Relaxed point defects in LiInI4O12 (P-1)

Each is one defect in a periodic cell, named by the atoms that it adds and removes. Nearby atoms may have rearranged, and its site needn't be the most stable one. Unless it was free, the lattice is the bulk crystal's, which may come from another functional.

O in place of one I atom (I15In4Li4O49, charge +2, atomic moments summing to 0.9 μB), loosely relaxed in r2SCAN+rVV10:
72
Lattice="-0.0179 -5.7777 8.562 0.1756 7.1467 8.445 -9.5616 6.4289 -0.0092" pbc="T T T"
In -4.791 3.271 0.09
O -6.138 4.796 0.886
O -3.413 3.42 1.797
O -8.377 6.152 1.788
I -7.302 4.795 2.302
I -0.202 1.76 2.853
I -4.833 1.486 2.958
O -1.198 3.332 3.391
O -5.721 6.639 3.406
O -1.364 0.543 3.46
O -5.874 2.734 3.74
O -3.248 4.623 4.244
O -8.502 4.366 4.79
O -8.577 7.118 5.057
O -3.814 0.665 5.234
I -4.538 5.691 5.299
I 0.031 -0.789 5.568
I -6.96 8.635 6.211
I -2.279 2.237 6.338
I -7.152 2.272 6.278
O -6.095 3.699 6.721
O -5.953 7.207 6.712
O -1.346 -2.633 6.927
O -6.138 0.947 6.928
O -1.233 3.615 6.92
O -1.304 0.868 6.961
O -3.851 5.362 6.981
O -8.806 5.566 7.264
O -4.112 -0.926 7.416
O -8.13 8.656 7.621
O -3.535 2.269 7.66
O -8.317 2.372 7.674
In -4.747 3.915 8.366
Li -9.284 7.148 8.401
Li -4.458 7.241 8.356
In -9.364 10.274 8.422
Li -4.731 0.713 8.512
In -9.512 3.983 8.494
O -1.02 5.48 9.227
O -5.919 5.464 9.308
O -1.198 -1.009 9.567
O -0.611 2.128 9.636
O -5.413 2.295 9.65
O -0.733 -4.095 9.671
O -5.314 8.76 9.672
O -3.285 6.847 9.939
O -3.303 4.119 9.98
O -8.152 4.09 10.144
O -8.154 6.811 10.072
O -8.163 10.522 10.172
O -3.388 0.352 10.383
I -2.272 5.516 10.555
I -7.086 5.498 10.705
I -2.357 -0.995 10.962
I -0.159 1.884 11.389
I -4.764 2.307 11.377
O -5.64 7.143 11.832
O -1.124 0.303 11.919
O -1.258 3.097 12.1
O -5.844 3.59 12.055
O -3.385 5.114 13.355
O -3.68 1.453 13.623
O -8.318 5.036 13.774
O -8.416 7.329 13.799
I -4.536 6.275 14.101
O -8.706 6.162 14.418
I -2.178 3.053 14.842
O -1.152 1.737 15.434
O -5.918 4.218 15.387
O -8.456 6.19 15.851
O -3.391 3.085 16.221
Li 0.081 1.417 16.907

O in place of one I atom (I15In4Li4O49, charge -2, atomic moments summing to 0.9 μB), loosely relaxed in r2SCAN+rVV10:
72
Lattice="-0.0179 -5.7777 8.562 0.1756 7.1467 8.445 -9.5616 6.4289 -0.0092" pbc="T T T"
O -8.207 6.131 1.492
O -3.352 3.44 1.663
I -7.194 4.815 2.186
I 0.033 1.489 2.809
I -4.822 1.506 2.905
O -0.984 0.053 3.314
O -5.838 6.495 3.315
O -0.997 2.774 3.538
O -5.91 2.788 3.553
O -8.474 4.451 4.763
O -3.573 4.275 4.952
O -3.807 0.595 5.114
O -8.598 7.135 5.125
I -0.004 -0.787 5.569
I -4.704 5.466 5.725
I -7.272 2.27 6.016
I -2.332 2.286 6.302
I -6.999 8.676 6.331
O -6.2 0.963 6.711
O -5.801 3.899 6.776
O -1.402 -2.805 6.858
O -1.306 0.931 6.923
O -1.362 3.687 6.926
O -6.054 7.334 7.043
O -4.147 -0.883 7.335
O -8.88 5.529 7.281
O -8.549 11.85 7.278
O -3.894 5.588 7.39
O -8.295 2.379 7.563
O -8.273 8.726 7.626
O -3.415 8.762 7.558
O -3.543 2.223 7.656
Li -4.874 0.733 8.431
Li -4.477 7.198 8.439
In -0.002 -2.555 8.452
Li -0.003 0.683 8.519
In -4.705 3.89 8.508
In 0.068 3.879 8.462
In -4.703 -2.535 8.564
O -5.968 -0.982 9.411
O -1.084 5.45 9.374
O -1.153 -0.973 9.451
O -5.875 5.462 9.481
O -0.649 -4.209 9.646
O -5.252 8.733 9.606
O -5.414 2.26 9.721
O -0.618 2.277 9.685
O -8.138 6.846 10.028
O -8.035 10.551 10.033
O -8.173 4.098 10.101
O -3.298 6.83 10.106
O -3.39 0.38 10.211
O -3.341 4.084 10.161
I -7.171 5.515 10.732
I -2.285 5.478 10.734
I -2.331 -0.921 10.852
I 0.041 2.183 11.448
I -4.818 2.157 11.483
O -5.672 7.205 11.815
O -0.909 0.712 11.921
O -1.053 3.456 12.123
O -5.919 3.426 12.164
O -3.553 5.041 13.336
O -8.272 8.35 13.551
O -3.774 1.26 13.72
O -8.289 5.024 13.827
I -4.638 6.297 14.046
O -8.91 6.004 14.47
I -2.222 2.849 14.741
O -1.202 1.586 15.446
O -5.97 4.308 15.45
Li -9.255 7.883 16.671

O in place of one I atom (I15In4Li4O49, charge -4, atomic moments summing to 0.9 μB), loosely relaxed in r2SCAN+rVV10:
72
Lattice="-0.0179 -5.7777 8.562 0.1756 7.1467 8.445 -9.5616 6.4289 -0.0092" pbc="T T T"
O -6.005 4.754 0.912
O -3.444 3.454 1.567
O -8.136 6.187 1.807
I -7.165 4.777 2.327
I -0.125 1.601 2.799
I -4.714 1.513 2.905
O -1.004 0.052 3.341
O -1.491 2.652 3.356
O -5.427 6.255 3.354
O -5.714 2.839 3.632
O -8.47 4.532 4.815
O -3.517 4.355 5.048
O -3.722 0.65 5.174
O -8.634 7.227 5.151
I -0.027 -0.704 5.581
I -4.641 5.606 5.705
I -7.091 2.364 6.105
I -7.1 8.777 6.182
I -2.346 2.405 6.369
O -1.305 -2.698 6.816
O -6.013 1.073 6.758
O -6.097 7.408 6.797
O -6.079 3.753 6.911
O -1.303 3.755 6.945
O -1.356 1.009 6.983
O -8.892 5.607 7.293
O -4.176 -0.87 7.351
O -8.331 2.341 7.453
O -4.071 5.605 7.454
O -8.36 12.014 7.55
O -8.221 8.751 7.616
O -3.588 2.423 7.71
In -9.465 3.873 8.431
In -9.318 10.526 8.404
Li -4.687 0.743 8.487
Li 0.034 0.767 8.461
In -4.925 3.976 8.683
Li -5.227 6.972 8.664
O -1.156 -1.059 9.415
O -1.155 5.45 9.425
O -6.077 5.457 9.5
O -0.678 -4.242 9.583
O -0.513 2.336 9.605
O -5.299 8.732 9.645
O -5.364 2.17 9.806
O -8.03 3.822 9.936
O -3.344 0.363 10.007
O -3.388 4.074 10.234
O -3.368 6.811 10.16
O -8.063 10.523 10.268
O -8.392 6.561 10.456
I -2.377 -0.967 10.758
I -2.321 5.483 10.797
I -7.383 5.173 11.092
I -0.023 2.123 11.385
I -4.587 2.034 11.482
O -1.248 0.861 11.811
O -5.582 7.294 11.922
O -0.979 3.501 12.099
O -5.718 3.145 12.34
O -8.526 4.373 12.342
O -3.547 5.118 13.34
O -8.17 7.942 13.634
O -3.685 1.309 13.769
O -7.795 6.661 13.757
I -4.635 6.386 14.042
I -2.201 3.01 14.725
O -1.197 1.695 15.344
O -5.992 4.34 15.311
O -3.384 3.141 16.103
Li -9.195 7.794 16.543
In -4.677 4.607 16.968

O in place of one In atom (I16In3Li4O49, charge +1), loosely relaxed in r2SCAN+rVV10:
72
Lattice="-0.0179 -5.7777 8.562 0.1756 7.1467 8.445 -9.5616 6.4289 -0.0092" pbc="T T T"
O -8.241 6.229 1.633
O -3.5 3.352 1.746
I -7.224 4.863 2.211
I -4.655 1.633 2.761
O -1.078 -0.059 3.249
O -5.867 6.633 3.37
I -9.501 7.758 3.39
O -5.817 2.744 3.525
O -1.095 2.542 4.075
O -3.576 4.444 4.782
O -8.638 7.115 4.875
O -3.763 0.601 5.013
O -8.551 4.088 5.002
I -4.677 5.649 5.543
I -0.195 -1.332 5.882
I -7.026 2.188 6.193
I -6.956 8.788 6.222
I -2.335 2.312 6.303
O -1.182 -2.794 6.808
O -5.91 0.891 6.821
O -6.021 3.646 6.76
O -1.247 3.701 6.829
O -1.322 0.95 6.86
O -5.962 7.441 6.881
O -8.703 11.958 7.216
O -8.87 5.521 7.347
O -4.01 5.546 7.271
O -3.997 -0.863 7.352
O -8.222 2.136 7.491
O -8.154 8.851 7.577
O -3.457 2.335 7.759
Li -9.332 0.802 8.282
Li -4.451 7.224 8.329
In -4.762 3.914 8.445
In -4.733 -2.468 8.518
Li -0.242 0.463 8.52
Li -4.655 0.771 8.482
In 0.119 3.916 8.452
O -1.172 5.435 9.275
O -5.969 5.536 9.336
O -6.069 -0.985 9.386
O -1.354 -0.965 9.397
O -8.974 3.468 9.396
O -0.456 -3.737 9.526
O -5.216 8.753 9.525
O -0.629 2.28 9.636
O -5.501 2.306 9.665
O -3.299 6.902 10.01
O -3.478 4.176 10.131
O -8.132 10.617 10.12
O -8.065 7.002 10.184
O -3.576 0.317 10.286
O -8.743 4.134 10.495
I -2.333 5.518 10.662
I -2.395 -0.918 10.835
I -6.846 5.891 10.863
I -0.037 2.242 11.386
I -4.85 2.267 11.4
O -5.635 7.138 11.669
O -0.988 0.741 11.841
O -1.19 3.449 12.081
O -5.895 3.582 12.076
O -8.257 4.897 13.371
O -3.375 5.042 13.412
O -8.341 7.587 13.463
O -3.736 1.377 13.66
I -9.345 6.178 14.035
I -4.507 6.299 14.071
I -2.203 2.967 14.644
O -1.16 1.654 15.266
O -5.898 4.407 15.324
O -3.272 3.116 16.11

O in place of one In atom (I16In3Li4O49, charge -1), loosely relaxed in r2SCAN+rVV10:
72
Lattice="-0.0179 -5.7777 8.562 0.1756 7.1467 8.445 -9.5616 6.4289 -0.0092" pbc="T T T"
O -6.032 4.744 0.81
O -8.256 6.079 1.613
O -3.473 3.451 1.698
I -7.207 4.755 2.212
I -9.438 8.029 2.91
I -4.845 1.568 2.952
O -1.064 0.232 3.105
O -5.732 6.438 3.331
O -0.973 2.872 3.556
O -6.041 2.706 3.701
O -8.342 4.499 4.751
O -3.687 4.197 4.958
O -8.669 7.24 4.953
O -3.832 0.72 5.2
I -4.717 5.54 5.59
I -9.484 5.639 5.59
I -6.974 8.794 6.159
I -2.338 2.297 6.276
I -7.313 2.36 6.402
O -1.183 -2.739 6.493
O -5.969 7.437 6.788
O -6.256 1.02 6.921
O -1.297 3.713 6.859
O -1.35 0.971 6.957
O -6.249 3.715 6.994
O -8.71 5.641 7.197
O -4.12 -0.859 7.349
O -4.093 5.519 7.339
O -8.76 11.963 7.308
O -8.139 8.839 7.545
O -3.584 2.363 7.615
O -8.258 2.074 8.115
In 0.105 3.826 8.449
In -4.722 -2.554 8.533
O -9.345 3.036 8.548
Li 0.005 6.924 8.524
Li -4.811 7.063 8.544
Li -4.705 0.694 8.559
In -4.76 3.909 8.576
Li 0.013 0.25 8.685
O -1.089 5.454 9.307
O -0.558 -4.143 9.415
O -1.219 -1.021 9.435
O -5.955 5.447 9.449
O -0.548 2.18 9.632
O -5.305 8.765 9.649
O -5.414 2.256 9.746
O -3.308 6.867 10.005
O -3.453 0.405 10.135
O -3.317 4.13 10.148
O -8.084 10.501 10.073
O -8.177 6.77 10.237
O -8.099 4.019 10.457
I -2.284 5.559 10.685
I -2.381 -0.924 10.767
I -7.118 5.452 10.883
I 0.092 2.203 11.368
I -4.712 2.103 11.461
O -5.548 7.186 11.846
O -0.922 0.794 11.941
O -0.993 3.511 11.985
O -5.737 3.357 12.264
O -3.474 5.158 13.302
O -8.278 5.083 13.434
O -3.685 1.141 13.612
O -8.399 7.787 13.69
I -9.402 6.318 14.135
I -4.593 6.344 14.059
I -2.127 3.04 14.636
O -1.121 1.681 15.311
O -5.889 4.382 15.299
O -3.256 3.155 16.076

O in place of one In atom (I16In3Li4O49, charge -3), loosely relaxed in r2SCAN+rVV10:
72
Lattice="-0.0179 -5.7777 8.562 0.1756 7.1467 8.445 -9.5616 6.4289 -0.0092" pbc="T T T"
O -1.195 1.267 1.439
O -3.43 3.477 1.605
O -8.199 6.174 1.559
I -7.182 4.844 2.192
I -4.781 1.559 2.868
I -0.047 1.449 3.061
O -5.749 6.426 3.308
O -5.835 2.883 3.494
O -0.922 -0.085 3.561
O -1.122 2.657 3.902
O -3.566 4.303 4.91
O -8.111 4.299 5.04
O -3.782 0.683 5.145
O -8.304 7.029 5.165
I -4.688 5.541 5.589
I -9.203 5.529 5.84
I -7.028 2.271 6.228
I -6.995 8.759 6.194
I -2.274 2.307 6.3
O -1.351 -2.658 6.575
O -5.882 3.622 6.793
O -1.243 3.745 6.847
O -6.006 0.918 6.915
O -1.212 1.003 6.898
O -5.957 7.458 6.878
O -4.066 -0.897 7.299
O -4.019 5.539 7.329
O -8.78 12.067 7.265
O -8.222 2.379 7.524
O -8.517 5.601 7.482
O -8.178 8.858 7.568
O -3.417 2.344 7.742
Li -0.037 -5.152 8.208
Li -4.56 7.213 8.364
In -9.42 10.391 8.445
In -4.71 -2.552 8.48
Li -4.727 0.691 8.501
In -4.716 3.901 8.556
Li -9.484 6.823 8.676
O -1.041 -3.684 8.894
O -1.26 -0.802 9.297
O -6.003 -1.007 9.376
O -6.035 5.342 9.406
O -1.178 5.393 9.368
O -0.516 2.268 9.622
O -5.23 8.729 9.563
O -5.427 2.235 9.708
O -3.381 6.77 10.125
O -8.051 10.571 10.057
O -3.501 0.418 10.192
O -3.392 4.079 10.246
O -8.197 6.782 10.216
O -8.332 4.019 10.38
I -2.348 -0.9 10.682
I -7.227 5.362 10.806
I -2.303 5.485 10.787
I -4.762 2.117 11.435
I 0.126 2.207 11.354
O -0.957 0.831 11.874
O -5.651 7.321 11.856
O -0.902 3.538 12.027
O -5.862 3.344 12.177
O -3.605 5.127 13.234
O -8.317 5 13.453
O -8.38 7.697 13.546
O -3.752 1.217 13.611
I -4.627 6.38 14.041
I -9.417 6.295 14.086
I -2.178 3.078 14.597
O -1.158 1.676 15.159
O -5.961 4.404 15.334
O -3.411 3.04 15.973

O in place of one In atom (I16In3Li4O49, charge -5), loosely relaxed in r2SCAN+rVV10:
72
Lattice="-0.0179 -5.7777 8.562 0.1756 7.1467 8.445 -9.5616 6.4289 -0.0092" pbc="T T T"
O -1.702 1.315 1.42
O -8.224 6.238 1.39
O -3.523 3.552 1.695
I -7.229 4.966 2.122
I -4.773 1.582 2.902
O -1.044 -0.564 3.311
I -0.782 1.673 3.298
O -1.183 3.591 3.27
O -5.721 6.439 3.261
O -5.866 2.9 3.476
O -3.635 4.17 4.998
O -8.052 4.312 5.065
O -8.278 7.029 5.144
O -3.757 0.651 5.167
I -4.653 5.536 5.593
I -9.18 5.549 5.796
I -7.024 2.319 6.241
I -6.971 8.758 6.164
I -2.267 2.263 6.282
O -1.334 -2.638 6.568
O -1.208 3.688 6.815
O -5.998 0.961 6.912
O -1.236 0.955 6.938
O -5.918 3.676 6.861
O -5.922 7.461 6.852
O -4.091 -0.885 7.329
O -3.99 5.554 7.331
O -8.755 12.003 7.266
O -8.247 2.388 7.507
O -8.564 5.607 7.465
O -8.161 8.861 7.534
O -3.442 2.333 7.671
Li -9.508 1.253 8.359
In -4.683 -2.554 8.511
Li -4.795 0.668 8.524
In 0.108 3.94 8.485
Li -4.664 7.054 8.537
In -4.653 3.917 8.581
Li 0.007 0.311 8.721
O -1.107 -3.753 8.99
O -6.029 -0.99 9.333
O -1.349 -0.791 9.379
O -1.261 5.311 9.353
O -5.897 5.499 9.362
O -5.183 8.7 9.579
O -0.44 2.244 9.696
O -5.505 2.25 9.659
O -3.577 0.493 10.026
O -8.051 10.618 10.045
O -8.102 3.986 10.146
O -3.445 3.926 10.245
O -8.14 6.767 10.152
O -3.358 6.664 10.389
I -7.141 5.342 10.722
I -2.434 -0.8 10.771
I -2.17 5.402 10.95
I -4.704 2.133 11.327
I -9.227 8.584 11.371
O -0.737 0.784 11.927
O -5.672 7.372 11.906
O -5.783 3.349 12.154
O -0.654 3.438 12.181
O -3.623 5.089 13.324
O -8.281 4.944 13.461
O -3.604 1.103 13.583
O -8.246 7.631 13.594
I -9.36 6.265 14.076
I -4.642 6.372 14.069
I -2.132 3.075 14.598
O -1.079 1.716 15.191
O -5.929 4.392 15.34
O -3.375 3.055 15.963

O in place of one In atom (I16In3Li4O49, charge -2, atomic moments summing to 0.8 μB), loosely relaxed in r2SCAN+rVV10:
72
Lattice="-0.0179 -5.7777 8.562 0.1756 7.1467 8.445 -9.5616 6.4289 -0.0092" pbc="T T T"
O -1.008 1.272 1.301
O -3.369 3.447 1.599
O -8.206 6.143 1.568
I -7.179 4.812 2.206
I -4.788 1.566 2.877
I -9.471 7.802 3.145
O -5.765 6.445 3.336
O -0.913 -0.138 3.416
O -5.852 2.887 3.505
O -1.039 2.568 3.884
O -3.558 4.315 4.909
O -8.266 4.36 4.937
O -8.561 7.108 4.992
O -3.753 0.681 5.149
I -4.676 5.557 5.589
I -9.396 5.519 5.758
I -6.978 8.806 6.206
I -7.081 2.271 6.254
I -2.306 2.325 6.31
O -1.318 -2.665 6.581
O -5.967 3.648 6.801
O -5.95 7.475 6.848
O -6.007 0.943 6.887
O -1.255 1.012 6.912
O -1.253 3.747 6.857
O -4.07 -0.878 7.314
O -4.035 5.535 7.336
O -8.572 5.69 7.323
O -8.781 12.043 7.281
O -8.245 2.309 7.584
O -8.159 8.865 7.584
O -3.458 2.364 7.738
Li -9.479 0.983 8.199
Li -4.483 7.239 8.363
In -4.703 -2.527 8.501
Li -4.725 0.706 8.513
In 0.121 3.934 8.473
Li 0.07 0.421 8.631
In -4.778 3.911 8.557
O -0.829 -3.521 9.015
O -1.268 -0.81 9.271
O -6.01 -1.011 9.382
O -6.063 5.368 9.402
O -1.182 5.393 9.355
O -0.547 2.262 9.646
O -5.217 8.742 9.565
O -5.451 2.237 9.726
O -3.342 6.806 10.131
O -8.055 10.551 10.072
O -3.511 0.394 10.212
O -3.424 4.093 10.219
O -8.212 6.803 10.203
O -8.332 4.051 10.43
I -2.324 -0.894 10.681
I -7.231 5.399 10.818
I -2.313 5.469 10.77
I 0.116 2.191 11.369
I -4.772 2.128 11.45
O -0.945 0.793 11.886
O -5.644 7.32 11.859
O -0.946 3.487 12.067
O -5.86 3.353 12.217
O -3.565 5.121 13.271
O -8.332 4.951 13.483
O -3.728 1.234 13.633
O -8.364 7.649 13.556
I -4.608 6.384 14.042
I -9.418 6.263 14.096
I -2.165 3.077 14.605
O -1.132 1.71 15.208
O -5.936 4.43 15.327
O -3.33 3.076 16.039

O in place of one In atom (I16In3Li4O49, charge -4, atomic moments summing to 0.9 μB), loosely relaxed in r2SCAN+rVV10:
72
Lattice="-0.0179 -5.7777 8.562 0.1756 7.1467 8.445 -9.5616 6.4289 -0.0092" pbc="T T T"
O -8.222 6.243 1.334
O -1.409 1.305 1.417
O -3.488 3.482 1.642
I -7.267 4.963 2.109
I -4.832 1.626 2.899
O -1.179 3.494 3.221
O -0.971 -0.394 3.281
O -5.729 6.444 3.285
I -0.541 1.672 3.428
O -5.921 2.951 3.459
O -3.652 4.193 4.993
O -8.094 4.262 5.08
O -8.296 6.975 5.147
O -3.755 0.674 5.161
I -4.684 5.539 5.607
I -9.214 5.502 5.816
I -6.99 8.753 6.169
I -7.026 2.305 6.251
I -2.285 2.265 6.289
O -1.308 -2.673 6.625
O -1.228 3.699 6.808
O -5.993 0.947 6.908
O -1.249 0.961 6.942
O -5.942 3.668 6.886
O -5.939 7.465 6.865
O -8.773 12.001 7.241
O -4.094 -0.889 7.326
O -4.014 5.567 7.339
O -8.26 2.321 7.51
O -8.581 5.585 7.477
O -8.173 8.861 7.544
O -3.445 2.346 7.693
Li -9.368 0.957 8.261
In -4.728 -2.556 8.493
Li -4.792 0.67 8.531
In 0.083 3.933 8.47
In -4.651 3.931 8.591
Li -4.811 7.036 8.552
Li -0.016 0.325 8.698
O -0.911 -3.714 9.076
O -1.356 -0.834 9.344
O -1.204 5.411 9.318
O -6.037 -0.999 9.352
O -5.891 5.509 9.39
O -5.242 8.72 9.578
O -5.458 2.282 9.696
O -0.487 2.257 9.686
O -8.084 10.624 10.038
O -3.587 0.446 10.058
O -8.08 3.974 10.166
O -3.362 4.073 10.226
O -8.173 6.762 10.161
O -3.313 6.787 10.336
I -2.434 -0.848 10.743
I -7.155 5.358 10.737
I -2.175 5.482 10.879
I -4.706 2.113 11.384
I -9.299 8.594 11.373
O -0.81 0.789 11.91
O -5.702 7.4 11.909
O -5.752 3.344 12.214
O -0.733 3.453 12.167
O -3.57 5.118 13.308
O -8.336 4.896 13.452
O -3.662 1.136 13.592
O -8.279 7.597 13.553
I -9.395 6.243 14.05
I -4.617 6.377 14.057
I -2.141 3.077 14.609
O -1.107 1.698 15.186
O -5.941 4.39 15.307
O -3.319 3.077 16.028

O in place of one In atom (I16In3Li4O49, charge -6, atomic moments summing to 0.8 μB), loosely relaxed in r2SCAN+rVV10:
72
Lattice="-0.0179 -5.7777 8.562 0.1756 7.1467 8.445 -9.5616 6.4289 -0.0092" pbc="T T T"
O -1.706 0.923 0.731
O -8.182 6.198 1.428
O -3.444 3.538 1.769
I -7.154 4.95 2.161
I -4.737 1.519 2.908
O -5.752 6.372 3.185
O -1.048 -0.584 3.34
I -0.951 1.897 3.394
O -5.834 2.835 3.478
O -3.709 4.212 5.022
O -8.039 4.326 5.104
O -3.803 0.65 5.161
O -8.047 7.03 5.225
I -4.711 5.577 5.638
I -9.117 5.63 5.786
I -7.046 2.322 6.248
I -6.929 8.787 6.195
I -2.256 2.287 6.28
O -1.299 -2.53 6.355
O -1.198 3.71 6.822
O -5.999 0.959 6.898
O -5.946 3.673 6.884
O -5.893 7.507 6.946
O -1.245 0.967 6.952
O -4.086 -0.861 7.324
O -8.811 12.077 7.288
O -4.042 5.555 7.382
O -8.266 2.346 7.517
O -8.605 5.601 7.493
O -8.184 8.873 7.503
O -3.417 2.347 7.697
In -4.582 -2.549 8.545
Li -4.811 0.658 8.506
Li -9.486 1.161 8.53
In -9.425 10.395 8.479
In -4.66 3.878 8.589
Li -4.912 6.968 8.588
Li -0.027 0.309 8.738
O -1.081 -3.772 8.829
O -5.969 -1.012 9.354
O -1.343 5.167 9.414
O -5.937 5.443 9.376
O -1.282 -0.833 9.528
O -5.565 2.184 9.608
O -5.108 8.681 9.563
O -0.394 2.23 9.669
O -3.543 0.494 9.933
O -8.006 10.601 10.015
O -8.158 3.975 10.169
O -8.135 6.743 10.172
O -3.62 3.734 10.354
O -3.384 6.573 10.491
I -2.454 -0.728 10.846
I -7.167 5.3 10.756
I -2.121 5.403 11.059
I -4.717 2.157 11.261
I -9.161 8.598 11.335
O -0.736 0.872 11.936
O -5.683 7.327 11.874
O -1.194 -1.923 12.119
O -5.854 3.324 12.096
O -0.536 3.51 12.123
O -3.694 5.096 13.305
O -8.236 4.956 13.535
O -3.667 1.14 13.636
O -8.191 7.611 13.57
I -9.351 6.287 14.069
I -4.69 6.381 14.089
I -2.108 3.173 14.418
O -1.054 1.809 14.964
O -5.921 4.426 15.43
O -3.317 3.212 15.791

Li in place of one O atom (I16In4Li5O47, charge +1), loosely relaxed in r2SCAN+rVV10:
72
Lattice="-0.0179 -5.7777 8.562 0.1756 7.1467 8.445 -9.5616 6.4289 -0.0092" pbc="T T T"
O -6.101 4.706 0.844
O -3.534 3.46 1.715
O -8.2 6.129 1.672
I -7.224 4.756 2.293
I -4.839 1.491 2.925
I -0.015 1.533 2.907
O -5.491 6.254 3.297
O -0.965 0.038 3.41
O -6.007 2.686 3.609
O -1.163 2.764 3.583
O -8.383 4.465 4.835
O -3.535 4.307 4.933
O -3.822 0.742 5.232
O -8.534 7.181 5.192
I -4.614 5.591 5.61
I -9.455 5.672 5.645
I -7.002 8.833 6.113
I -2.316 2.378 6.228
I -7.131 2.318 6.298
O -1.099 3.683 6.726
O -6.057 7.403 6.708
O -1.253 -2.728 6.896
O -6.155 0.946 6.917
O -1.364 0.991 6.887
O -6.024 3.673 6.883
O -8.699 11.99 7.274
O -4.127 -0.865 7.434
O -8.706 5.51 7.353
O -3.997 5.55 7.365
O -8.288 2.347 7.705
O -3.356 2.482 7.735
O -8.005 8.826 7.656
Li -7.234 6.632 8.051
In -9.393 10.279 8.428
In -4.629 10.356 8.435
Li -4.042 7.23 8.455
Li -5.213 0.583 8.631
Li -9.465 0.685 8.559
In -9.494 3.919 8.577
In -4.765 3.945 8.609
Li -1.856 0.898 8.776
O -6.18 5.5 9.237
O -1.128 5.371 9.312
O -1.275 -1.048 9.426
O -5.258 8.664 9.605
O -0.657 -4.207 9.727
O -0.599 2.238 9.671
O -5.428 2.278 9.817
O -3.261 0.411 10.147
O -3.196 6.873 10.165
O -8.151 10.532 10.171
O -8.302 4.092 10.315
O -3.437 4.174 10.275
I -2.227 5.485 10.761
I -2.397 -1.02 10.866
I -7.128 5.475 10.892
I 0.124 2.124 11.38
I -4.671 2.072 11.514
O -0.744 0.565 11.787
O -5.568 7.119 11.829
O -0.966 3.29 12.197
O -5.791 3.109 12.466
O -8.254 5.127 13.354
O -3.34 5.173 13.413
O -8.455 7.834 13.631
O -3.603 1.249 13.69
I -9.388 6.318 14.112
I -4.529 6.341 14.109
I -2.14 3.035 14.765
O -5.841 4.35 15.243
O -1.162 1.677 15.414
O -3.322 3.079 16.162

Li in place of one O atom (I16In4Li5O47, charge +3), loosely relaxed in r2SCAN+rVV10:
72
Lattice="-0.0179 -5.7777 8.562 0.1756 7.1467 8.445 -9.5616 6.4289 -0.0092" pbc="T T T"
In -4.777 3.252 0.08
O -6.182 4.75 0.906
O -8.281 6.216 1.828
O -3.592 3.535 1.921
I -7.258 4.786 2.389
I 0.004 1.444 2.798
I -4.921 1.464 2.966
O -1.214 2.953 3.33
O -5.607 6.467 3.299
O -1.133 0.194 3.413
O -6.071 2.699 3.619
O -8.475 4.534 4.796
O -3.494 4.246 4.925
O -3.759 0.687 5.242
O -8.597 7.237 5.188
I -4.551 5.582 5.564
I -9.513 5.727 5.68
I -2.254 2.302 6.243
I -6.952 8.829 6.157
I -7.172 2.392 6.253
O -1.068 3.636 6.738
O -6.029 7.373 6.744
O -6.144 1.029 6.785
O -6.071 3.765 6.848
O -1.232 -2.702 6.872
O -1.351 0.938 7.02
O -3.976 5.573 7.329
O -8.688 11.991 7.307
O -8.716 5.535 7.361
O -4.174 -0.817 7.52
O -8.008 8.853 7.632
O -8.257 2.374 7.72
O -3.381 2.463 7.65
Li -7.114 6.468 7.979
Li 0.09 7.122 8.375
Li -5.501 0.547 8.485
In -9.499 3.926 8.536
In -4.728 3.926 8.51
Li -4.008 7.265 8.454
In -9.398 10.284 8.453
Li -1.846 0.841 8.908
O -1.108 5.44 9.299
O -6.16 5.371 9.394
O -1.375 -1.133 9.519
O -5.308 2.165 9.638
O -5.268 8.692 9.622
O -0.66 -4.242 9.658
O -0.519 2.215 9.693
O -3.311 4.032 10.127
O -3.321 6.747 10.184
O -8.306 4.044 10.326
O -8.234 10.633 10.255
O -3.237 0.669 10.429
I -2.252 5.417 10.718
I -7.038 5.22 11.02
I -2.203 -1.298 11.131
I -4.409 1.87 11.213
I -9.382 8.534 11.404
O -0.37 0.374 11.666
O -5.992 4.05 11.872
O -5.708 7.135 11.857
O -1.1 3.042 12.243
O -8.198 5.054 13.442
O -3.317 5.129 13.511
O -3.526 1.2 13.575
O -8.407 7.817 13.66
I -9.329 6.302 14.131
I -4.5 6.323 14.162
I -2.151 3.062 14.785
O -5.78 4.325 15.292
O -1.168 1.691 15.401
O -3.274 3.128 16.238

Li in place of one O atom (I16In4Li5O47, charge -1), loosely relaxed in r2SCAN+rVV10:
72
Lattice="-0.0179 -5.7777 8.562 0.1756 7.1467 8.445 -9.5616 6.4289 -0.0092" pbc="T T T"
O -8.229 6.014 1.615
O -3.462 3.377 1.66
I -7.109 4.749 2.216
I -4.787 1.494 2.864
I -9.437 7.945 2.916
O -5.626 6.356 3.338
O -0.864 0.06 3.408
O -5.85 2.75 3.631
O -0.952 2.75 3.683
O -8.4 4.344 4.953
O -3.565 4.32 4.953
O -3.725 0.618 5.105
O -8.461 7.084 5.198
I -9.477 5.628 5.623
I -4.655 5.593 5.621
I -7.123 2.241 6.229
I -2.331 2.355 6.306
I -6.978 8.8 6.256
O -6.093 3.657 6.846
O -1.32 -2.776 6.902
O -6.067 0.944 6.891
O -1.379 0.942 6.879
O -5.96 7.453 6.892
O -1.212 3.658 6.958
O -4.021 5.523 7.35
O -4.054 -0.869 7.352
O -8.908 5.567 7.394
O -8.726 11.908 7.388
O -8.311 2.283 7.613
O -3.526 2.382 7.68
O -8.093 8.891 7.692
Li 0.028 7.109 8.441
Li -0.611 0.47 8.516
Li -4.946 0.646 8.537
In -9.478 3.841 8.535
Li -4.691 7.111 8.465
In -4.723 -2.514 8.56
In -4.827 3.929 8.572
In -0.04 4.01 8.763
O -1.331 5.776 9.06
O -6.028 5.56 9.261
O -1.251 -1.137 9.404
O -5.889 -0.899 9.441
Li -7.422 8.593 9.471
O -0.167 1.984 9.648
O -5.421 8.757 9.608
O -0.602 -4.211 9.769
O -5.443 2.252 9.772
O -7.771 10.45 9.906
O -3.486 6.948 9.993
O -3.396 4.199 10.13
O -8.2 4.106 10.196
O -3.243 0.363 10.284
I -2.323 5.643 10.601
I -7.143 5.576 10.781
I -2.295 -1.046 10.911
O -0.759 4.183 10.891
I -0.821 2.225 11.445
I -4.714 2.104 11.484
O -0.755 0.22 11.695
O -5.632 7.204 11.82
O -5.78 3.237 12.371
O -3.375 5.022 13.414
O -8.186 4.912 13.519
O -3.64 1.253 13.678
O -8.272 7.627 13.706
I -4.503 6.286 14.053
I -9.275 6.193 14.179
I -2.197 2.98 14.771
O -5.873 4.405 15.343
O -1.155 1.646 15.352
O -3.393 3.01 16.128
